Relaxed crystal structures

GdS2 (P21/c), relaxed in r2SCAN:
{"group": "P2_1/c", "cell": {"a": 7.954, "b": 3.953, "c": 7.916, "beta": 90.17}, "sites": [["Gd", "4e", 0.2243, 0.211, 0.3706], ["S", "4e", 0.1321, 0.7374, 0.1258], ["S", "4e", 0.4967, 0.6585, 0.3905]]}

GdHS (P-6m2), relaxed in r2SCAN:
{"group": "P-6m2", "cell": {"a": 3.791, "c": 3.784}, "sites": [["Gd", "1a", 0, 0, 0], ["S", "1d", "1/3", "2/3", 0.5], ["H", "1e", "2/3", "1/3", 0]]}

GdHS (P63/mmc), relaxed in r2SCAN:
{"group": "P6_3/mmc", "cell": {"a": 3.815, "c": 7.461}, "sites": [["Gd", "2c", "1/3", "2/3", 0.25], ["S", "2a", 0, 0, 0], ["H", "2d", "1/3", "2/3", 0.75]]}

Gd2LuH3S3 (P-6m2), relaxed in r2SCAN:
{"group": "P-6m2", "cell": {"a": 3.754, "c": 11.169}, "sites": [["Lu", "1e", "2/3", "1/3", 0], ["H", "1c", "1/3", "2/3", 0], ["Gd", "2h", "1/3", "2/3", 0.3299], ["H", "2i", "2/3", "1/3", 0.3336], ["S", "2g", 0, 0, 0.1612], ["S", "1b", 0, 0, 0.5]]}

Gd2ScH3S3 (P-62m), relaxed in r2SCAN:
{"group": "P-62m", "cell": {"a": 6.4, "c": 3.71}, "sites": [["Sc", "1a", 0, 0, 0], ["Gd", "2c", "1/3", "2/3", 0], ["H", "3f", 0.316, 0, 0], ["S", "3g", 0.6766, 0, 0.5]]}

Gd2ScH3S3 (P-6m2), relaxed in r2SCAN:
{"group": "P-6m2", "cell": {"a": 3.713, "c": 11.062}, "sites": [["Sc", "1e", "2/3", "1/3", 0], ["H", "1c", "1/3", "2/3", 0], ["Gd", "2h", "1/3", "2/3", 0.3275], ["H", "2i", "2/3", "1/3", 0.3313], ["S", "2g", 0, 0, 0.1556], ["S", "1b", 0, 0, 0.5]]}

GdPS (Pnma), relaxed in r2SCAN:
{"group": "Pnma", "cell": {"a": 16.978, "b": 3.72, "c": 3.843}, "sites": [["Gd", "4c", 0.1415, 0.25, 0.7194], ["S", "4c", 0.3133, 0.25, 0.7226], ["P", "4c", 0.003, 0.25, 0.1855]]}
